Relaxed point defects in LiIn5S4Se4 (P-42m)

Each is one defect in a periodic cell, named by the atoms that it adds and removes. Nearby atoms may have rearranged, and its site needn't be the most stable one. Unless it was free, the lattice is the bulk crystal's, which may come from another functional.

One In vacancy (In24Li5S20Se20, net moment 1 μB), relaxed in r2SCAN+rVV10:
69
Lattice="11.3351 -5.6675 0 5.6675 11.3351 0 5.6675 17.0026 11.4315" pbc="T T T"
Li 5.676 0.012 0.021
Li 16.783 5.707 0.048
Li 11.47 5.543 0.107
S 4.3 4.284 1.125
S 1.347 1.417 1.157
S 7.136 1.487 1.247
S 9.866 -1.463 1.255
S 12.804 1.431 1.255
S 9.894 4.157 1.305
S 15.452 4.158 1.323
S 12.828 7.133 1.326
S 7.189 7.173 1.289
S 9.862 9.907 1.261
In 5.59 2.818 2.594
In 2.847 5.588 2.591
In 11.307 8.517 2.644
In 17.072 8.555 2.625
In 14.163 11.345 2.627
In 8.483 11.428 2.594
In 11.372 2.788 2.68
In 8.496 5.634 2.661
In 14.192 5.687 2.743
In 5.67 8.502 2.666
Se 6.921 4.345 4.343
Se 4.406 6.887 4.34
Se 6.936 10.111 4.34
Se 12.556 10.125 4.344
Se 9.613 13.056 4.272
Se 7.395 15.315 4.292
Se 12.608 4.369 4.406
Se 10.057 6.94 4.361
Se 15.771 7.009 4.386
Se 15.766 12.533 4.369
In 2.894 8.48 5.706
In 8.448 8.494 5.68
In 14.146 8.552 5.684
In 14.171 14.126 5.682
Se 12.603 6.951 7.039
Se 10.024 10.071 7.044
Se 15.765 10.085 7.036
Se 12.542 12.605 7.043
Se 15.73 15.707 7.041
Se 4.444 10.101 7.055
Se 18.327 12.579 7.082
Se 12.558 18.233 7.052
Se 7.672 13.326 7.227
Se 9.363 15.03 7.255
In 14.147 11.332 8.721
In 14.17 16.985 8.735
In 19.834 17.013 8.743
In 16.982 19.836 8.747
In 17.009 14.153 8.761
In 5.691 14.28 8.826
In 11.344 19.843 8.752
In 8.613 11.366 8.861
In 11.318 14.061 8.878
In 8.411 16.974 8.913
S 15.449 12.85 10.113
S 18.472 15.545 10.134
S 12.744 15.567 10.124
S 9.9 18.444 10.141
S 15.514 18.462 10.132
S 18.517 21.145 10.119
S 12.807 21.245 10.117
S 9.939 24.12 10.092
S 7 15.63 10.355
S 15.664 24.008 10.364
Li 16.988 17.003 11.411
Li 11.426 22.748 11.404
